Relaxed structures: C2/m CuAl(10-1) on Pmn21 Cu3AsS4(110)

3 cells of CuAl(10-1) on 2 of Cu3AsS4(110), with [101] along [1-10]; the film is strained by +0.2% and −0.7% in the plane and +0.3% along its normal. The learned potential PET-MAD placed the film on the substrate, for up to three pairs of terminations. DFT then relaxed up to 6 Å on each side of the interface, with the rest of the substrate held and the rest of the film rigid, and the same atoms of each slab alone.

The interface (60 Al, 20 As, 120 Cu and 80 S atoms), relaxed in r2SCAN+rVV10:
280
Lattice="0 9.7234 0 -12.2147 0 0 0 0 50.4" pbc="T T F"
S -8.43 2.035 6.705
S -2.322 2.035 6.705
S -11.442 4.373 7.178
S -5.334 4.373 7.178
Cu -6.359 2.414 7.366
Cu -0.252 2.414 7.366
Cu -9.362 3.802 7.666
Cu -3.254 3.802 7.666
S -8.457 8.398 7.839
S -2.35 8.398 7.839
S -11.434 0.653 8.208
S -5.327 0.653 8.208
As -9.17 0.705 8.307
As -3.062 0.705 8.307
Cu -6.393 8.487 8.548
Cu -0.286 8.487 8.548
S -8.327 5.043 9.146
S -2.22 5.043 9.146
As -12.195 4.949 9.169
As -6.088 4.949 9.169
S -11.358 6.981 9.627
S -5.251 6.981 9.627
Cu -9.1 7.124 9.58
Cu -2.992 7.124 9.58
Cu -6.148 1.437 10.207
Cu -0.041 1.437 10.207
S -8.419 1.427 10.322
S -2.312 1.427 10.322
S -11.45 3.526 10.721
S -5.343 3.526 10.721
Cu -9.171 3.56 10.684
Cu -3.063 3.56 10.684
S -8.366 7.721 11.618
Cu -6.112 7.721 11.607
S -2.259 7.721 11.618
Cu -0.004 7.721 11.607
S -11.461 0.115 11.927
S -5.354 0.115 11.927
Cu -9.205 0.062 11.96
Cu -3.098 0.062 11.96
Cu -6.151 4.267 12.715
Cu -0.044 4.267 12.715
S -8.408 4.242 12.772
S -2.3 4.242 12.772
S -11.397 6.306 13.186
As -9.159 6.324 13.165
S -5.29 6.306 13.186
As -3.052 6.324 13.165
As -12.213 0.792 13.935
S -8.344 0.81 13.914
As -6.106 0.792 13.935
S -2.236 0.81 13.914
S -11.461 2.874 14.328
S -5.354 2.874 14.328
Cu -9.205 2.849 14.385
Cu -3.098 2.849 14.385
Cu -6.151 7.054 15.14
Cu -0.044 7.054 15.14
S -8.408 7.001 15.173
S -2.3 7.001 15.173
S -11.436 9.144 15.511
Cu -9.167 9.139 15.516
S -5.329 9.144 15.511
Cu -3.06 9.139 15.516
S -8.382 3.506 16.404
Cu -6.113 3.51 16.399
S -2.275 3.506 16.404
Cu -0.006 3.51 16.399
S -11.461 5.648 16.742
S -5.354 5.648 16.742
Cu -9.205 5.596 16.775
Cu -3.098 5.596 16.775
Cu -6.151 0.077 17.53
Cu -0.044 0.077 17.53
S -8.408 0.052 17.587
S -2.3 0.052 17.587
S -11.397 2.116 18.001
As -9.159 2.134 17.98
S -5.29 2.116 18.001
As -3.052 2.134 17.98
As -12.213 6.326 18.75
S -8.344 6.344 18.73
As -6.106 6.326 18.75
S -2.236 6.344 18.73
S -11.461 8.408 19.143
S -5.354 8.408 19.143
Cu -9.205 8.383 19.2
Cu -3.098 8.383 19.2
S -8.408 2.811 19.988
S -2.3 2.811 19.988
Cu -6.151 2.864 19.955
Cu -0.044 2.864 19.955
Cu -9.167 4.95 20.331
Cu -3.06 4.95 20.331
S -11.436 4.954 20.327
S -5.329 4.954 20.327
S -8.382 9.039 21.219
Cu -6.113 9.043 21.214
S -2.275 9.039 21.219
Cu -0.006 9.043 21.214
Cu -9.205 1.406 21.59
Cu -3.098 1.406 21.59
S -11.461 1.459 21.557
S -5.354 1.459 21.557
Cu -6.151 5.611 22.345
Cu -0.044 5.611 22.345
S -8.408 5.585 22.402
S -2.3 5.585 22.402
S -11.397 7.65 22.816
S -5.29 7.65 22.816
As -9.159 7.667 22.795
As -3.052 7.667 22.795
S -8.344 2.154 23.545
S -2.236 2.154 23.545
As -12.213 2.136 23.565
As -6.106 2.136 23.565
S -11.461 4.218 23.958
Cu -9.205 4.193 24.015
S -5.354 4.218 23.958
Cu -3.098 4.193 24.015
Cu -6.14 8.488 24.743
S -8.403 8.384 24.805
S -2.274 8.37 24.758
Cu -0.023 8.454 24.75
Cu -3.11 0.73 25.067
S -11.413 0.796 25.178
Cu -9.152 0.799 25.172
S -5.346 0.823 25.256
Cu -6.206 4.707 26.037
S -8.448 4.897 26.013
S -2.241 4.938 25.959
Cu -12.182 4.843 26.054
S -5.385 6.81 26.083
S -11.45 7.012 26.31
Cu -3.147 6.971 26.346
Cu -9.173 7.021 26.482
S -2.249 1.496 27.013
S -8.359 1.502 27.218
Cu -0.008 1.569 27.179
Cu -6.112 1.748 27.25
As -2.869 3.574 27.629
S -11.33 3.552 27.779
As -9.042 3.64 27.775
S -5.163 3.707 27.771
As -5.758 8.095 27.805
S -2.367 8.063 28.165
As -0.128 7.443 28.338
S -8.015 7.872 28.351
S -11.48 9.617 28.625
Cu -9.218 0.173 28.844
Cu -2.663 0.522 29.005
S -5.004 0.735 29.341
S -1.509 4.929 29.735
S -5.228 6.642 29.746
S -10.264 6.277 29.903
Cu -2.941 6.725 29.94
Cu -4.548 4.399 30.003
Cu -11.474 4.303 30.081
Cu -8.021 6.462 30.285
Cu -7.892 1.641 30.388
S -7.636 3.95 30.424
Cu -11.867 1.894 30.539
Cu -3.796 2.078 30.696
Al -7.919 8.947 30.744
Al -11.973 9.138 30.901
Al -3.793 9.059 30.917
Al -1.682 3.145 31.184
Al -9.824 2.975 31.44
Cu -5.898 0.55 31.525
Cu -9.866 0.588 31.506
Cu -1.788 0.725 31.503
Al -5.895 2.936 31.633
Cu -9.954 7.834 31.66
Cu -5.932 7.802 31.655
Cu -1.754 7.961 31.766
Cu -5.884 5.355 31.944
Cu -1.767 5.461 31.929
Cu -9.955 5.34 31.964
Al -11.979 6.723 32.508
Al -3.795 6.678 32.512
Cu -3.82 4.003 32.551
Cu -11.949 4.028 32.657
Al -7.909 6.737 32.701
Cu -7.903 4.055 32.802
Al -11.951 1.501 32.923
Al -7.901 1.459 32.941
Al -3.779 1.456 33.028
Al -9.873 9.318 33.71
Al -5.825 9.31 33.719
Al -1.747 9.423 33.761
Cu -9.955 6.78 34.025
Cu -5.807 6.767 33.999
Cu -1.77 6.808 34.026
Al -1.78 4.107 34.085
Al -9.92 4.118 34.203
Al -5.816 4.126 34.233
Cu -11.966 5.436 34.914
Cu -3.785 5.435 34.923
Cu -11.944 2.958 35.026
Cu -3.788 2.966 35.048
Cu -7.865 5.442 34.963
Cu -7.866 2.949 35.07
Al -11.957 7.83 35.092
Al -3.785 7.82 35.078
Cu -11.916 0.466 35.175
Cu -7.857 0.454 35.176
Cu -3.801 0.454 35.237
Al -7.863 7.811 35.156
Al -9.899 1.775 35.88
Al -5.827 1.769 35.868
Al -1.754 1.768 35.857
Cu -9.899 8.858 36.186
Cu -5.828 8.858 36.186
Cu -1.756 8.858 36.186
Al -9.899 6.28 36.397
Al -5.828 6.28 36.397
Al -1.756 6.28 36.397
Al -11.935 4.457 37.166
Al -7.863 4.457 37.166
Al -3.792 4.457 37.166
Cu -11.935 1.879 37.377
Cu -7.863 1.879 37.377
Cu -3.792 1.879 37.377
Al -11.935 8.988 37.682
Al -7.863 8.988 37.682
Al -3.792 8.988 37.682
Cu -9.899 0.582 38.373
Cu -5.828 0.582 38.373
Cu -1.756 0.582 38.373
Al -9.898 2.929 38.489
Al -5.827 2.929 38.489
Al -1.755 2.929 38.489
Cu -9.901 7.795 38.457
Cu -5.829 7.795 38.457
Cu -1.758 7.795 38.457
Cu -9.9 5.292 38.631
Cu -5.829 5.292 38.631
Cu -1.757 5.292 38.631
Al -11.935 6.658 39.289
Al -7.863 6.658 39.289
Al -3.792 6.658 39.289
Cu -11.935 3.952 39.536
Cu -7.864 3.952 39.536
Cu -3.792 3.952 39.536
Al -11.935 1.378 39.817
Al -7.864 1.378 39.817
Al -3.792 1.378 39.817
Al -9.901 9.235 40.544
Al -5.829 9.235 40.544
Al -1.758 9.235 40.544
Cu -9.901 6.743 40.782
Cu -5.829 6.743 40.782
Cu -1.758 6.743 40.782
Al -9.9 4.1 41.121
Al -5.828 4.1 41.121
Al -1.757 4.1 41.121
Cu -11.938 5.433 41.554
Cu -7.866 5.433 41.554
Cu -3.794 5.433 41.554
Cu -11.937 2.87 41.871
Cu -7.865 2.87 41.871
Cu -3.794 2.87 41.871
Cu -11.936 0.379 42.028
Cu -7.864 0.379 42.028
Cu -3.793 0.379 42.028
Al -11.936 7.717 42.184
Al -7.865 7.717 42.184
Al -3.793 7.717 42.184
Al -9.901 1.654 42.524
Al -5.829 1.654 42.524
Al -1.758 1.654 42.524
Cu -9.9 8.79 42.924
Cu -5.829 8.79 42.924
Cu -1.757 8.79 42.924
Al -9.9 6.198 43.276
Al -5.829 6.198 43.276
Al -1.757 6.198 43.276
Al -11.939 4.412 43.764
Al -7.868 4.412 43.764
Al -3.796 4.412 43.764

The strained slab of C2/m CuAl(10-1) alone (60 Al and 60 Cu atoms), relaxed in r2SCAN+rVV10:
120
Lattice="0 9.7234 0 -12.2147 0 0 0 0 26.88" pbc="T T F"
Cu -11.94 1.889 6.942
Cu -7.869 1.889 6.942
Cu -3.797 1.891 6.943
Al -11.94 9.112 7.358
Al -7.868 9.112 7.358
Al -3.797 9.113 7.358
Cu -9.904 0.661 7.718
Cu -5.833 0.661 7.718
Cu -1.761 0.661 7.717
Al -9.904 3.046 7.667
Al -5.833 3.046 7.666
Al -1.761 3.046 7.667
Cu -9.904 7.9 7.943
Cu -5.833 7.9 7.943
Cu -1.761 7.9 7.943
Cu -9.904 5.38 8.192
Cu -5.833 5.38 8.192
Cu -1.761 5.38 8.191
Al -11.94 6.645 8.571
Al -7.868 6.645 8.571
Al -3.797 6.645 8.571
Cu -11.94 4.046 8.791
Cu -7.869 4.046 8.791
Cu -3.797 4.046 8.79
Al -11.94 1.573 9.263
Al -7.869 1.574 9.263
Al -3.798 1.573 9.263
Al -9.904 9.433 9.943
Al -5.833 9.433 9.943
Al -1.761 9.433 9.943
Cu -9.904 6.835 10.201
Cu -5.833 6.835 10.201
Cu -1.761 6.835 10.2
Al -9.904 4.127 10.372
Al -5.833 4.126 10.372
Al -1.761 4.126 10.372
Cu -11.94 5.475 11.062
Cu -7.868 5.475 11.062
Cu -3.797 5.475 11.061
Al -11.94 7.864 11.198
Al -7.869 7.864 11.198
Al -3.797 7.864 11.198
Cu -11.94 3.014 11.285
Cu -7.869 3.014 11.285
Cu -3.797 3.014 11.285
Cu -11.94 0.49 11.444
Cu -7.869 0.49 11.444
Cu -3.797 0.49 11.444
Al -9.904 1.809 12.05
Al -5.833 1.809 12.049
Al -1.761 1.809 12.05
Cu -9.904 8.892 12.365
Cu -5.833 8.892 12.365
Cu -1.761 8.892 12.365
Al -9.904 6.314 12.576
Al -5.833 6.314 12.576
Al -1.761 6.314 12.576
Al -11.94 4.49 13.345
Al -7.868 4.49 13.345
Al -3.797 4.49 13.345
Cu -11.94 1.912 13.556
Cu -7.869 1.912 13.556
Cu -3.797 1.912 13.556
Al -11.94 9.021 13.861
Al -7.868 9.021 13.861
Al -3.797 9.021 13.861
Cu -9.904 0.615 14.552
Cu -5.833 0.615 14.552
Cu -1.761 0.615 14.552
Cu -9.906 7.829 14.636
Cu -5.834 7.829 14.636
Cu -1.763 7.829 14.636
Al -9.903 2.963 14.668
Al -5.832 2.963 14.668
Al -1.76 2.963 14.668
Cu -9.905 5.325 14.81
Cu -5.834 5.325 14.81
Cu -1.762 5.325 14.81
Al -11.94 6.692 15.468
Al -7.868 6.692 15.468
Al -3.797 6.692 15.468
Cu -11.94 3.986 15.715
Cu -7.869 3.986 15.715
Cu -3.797 3.986 15.715
Al -11.94 1.411 15.996
Al -7.869 1.411 15.996
Al -3.797 1.411 15.996
Al -9.906 9.268 16.723
Al -5.834 9.268 16.723
Al -1.763 9.268 16.723
Cu -9.906 6.776 16.961
Cu -5.834 6.776 16.961
Cu -1.763 6.776 16.961
Al -9.905 4.133 17.3
Al -5.833 4.133 17.3
Al -1.762 4.133 17.3
Cu -11.943 5.466 17.734
Cu -7.871 5.466 17.734
Cu -3.799 5.466 17.734
Cu -11.942 2.904 18.05
Cu -7.87 2.904 18.05
Cu -3.799 2.904 18.05
Cu -11.941 0.412 18.207
Cu -7.869 0.412 18.207
Cu -3.798 0.412 18.207
Al -11.941 7.751 18.363
Al -7.87 7.751 18.363
Al -3.798 7.751 18.363
Al -9.906 1.687 18.703
Al -5.834 1.687 18.703
Al -1.763 1.687 18.703
Cu -9.905 8.824 19.103
Cu -5.834 8.824 19.103
Cu -1.762 8.824 19.103
Al -9.905 6.231 19.455
Al -5.834 6.231 19.455
Al -1.762 6.231 19.455
Al -11.944 4.445 19.943
Al -7.873 4.445 19.943
Al -3.801 4.445 19.943
